Relaxed crystal structures

Li5HgTl (R3m), relaxed in r2SCAN:
{"group": "R3m", "cell": {"a": 4.63, "c": 20.2}, "sites": [["Li", "3a", 0, 0, 0], ["Li", "3a", 0, 0, 0.1418], ["Li", "3a", 0, 0, 0.2857], ["Li", "3a", 0, 0, 0.431], ["Li", "3a", 0, 0, 0.5741], ["Hg", "3a", 0, 0, 0.71], ["Tl", "3a", 0, 0, 0.8593]]}

Li2AuTl (F-43m), relaxed in r2SCAN:
{"group": "F-43m", "cell": {"a": 6.584}, "sites": [["Tl", "4a", 0, 0, 0], ["Au", "4c", 0.25, 0.25, 0.25], ["Li", "4b", 0.5, 0.5, 0.5], ["Li", "4d", 0.75, 0.75, 0.75]]}

LiLaTl (P-62m), relaxed in r2SCAN:
{"group": "P-62m", "cell": {"a": 7.605, "c": 4.971}, "sites": [["La", "3f", 0.5759, 0, 0], ["Li", "3g", 0.2263, 0, 0.5], ["Tl", "2d", "1/3", "2/3", 0.5], ["Tl", "1a", 0, 0, 0]]}

LiSrTl (P-62m), relaxed in r2SCAN:
{"group": "P-62m", "cell": {"a": 8.358, "c": 4.59}, "sites": [["Sr", "3f", 0.5888, 0, 0], ["Li", "3g", 0.2339, 0, 0.5], ["Tl", "2d", "1/3", "2/3", 0.5], ["Tl", "1a", 0, 0, 0]]}

Li3CaLa2Tl3 (Amm2), relaxed in r2SCAN:
{"group": "Amm2", "cell": {"a": 4.955, "b": 12.947, "c": 7.639}, "sites": [["Ca", "2a", 0, 0, 0.578], ["La", "4d", 0, 0.2875, 0.723], ["Li", "2b", 0.5, 0, 0.2313], ["Li", "4e", 0.5, 0.1122, 0.8873], ["Tl", "4e", 0.5, 0.3342, 0.0091], ["Tl", "2a", 0, 0, -0.0016]]}

Li3La3HgTl2 (P-62m), relaxed in r2SCAN:
{"group": "P-62m", "cell": {"a": 7.744, "c": 4.785}, "sites": [["La", "3f", 0.5842, 0, 0], ["Li", "3g", 0.2296, 0, 0.5], ["Tl", "2d", "1/3", "2/3", 0.5], ["Hg", "1a", 0, 0, 0]]}

Li3La3TlIn2 (P-62m), relaxed in r2SCAN:
{"group": "P-62m", "cell": {"a": 7.58, "c": 5.018}, "sites": [["La", "3f", 0.5743, 0, 0], ["Li", "3g", 0.226, 0, 0.5], ["In", "2d", "1/3", "2/3", 0.5], ["Tl", "1a", 0, 0, 0]]}

Li3La3Tl2In (P-62m), relaxed in r2SCAN:
{"group": "P-62m", "cell": {"a": 7.581, "c": 4.997}, "sites": [["La", "3f", 0.5716, 0, 0], ["Li", "3g", 0.2251, 0, 0.5], ["Tl", "2d", "1/3", "2/3", 0.5], ["In", "1a", 0, 0, 0]]}

Li3La3Tl2In (P-6), relaxed in r2SCAN:
{"group": "P-6", "cell": {"a": 7.59, "c": 4.997}, "sites": [["La", "3j", 0.5748, -0.0005, 0], ["Li", "3k", 0.2259, -0.0005, 0.5], ["In", "1d", "1/3", "2/3", 0.5], ["Tl", "1f", "2/3", "1/3", 0.5], ["Tl", "1a", 0, 0, 0]]}
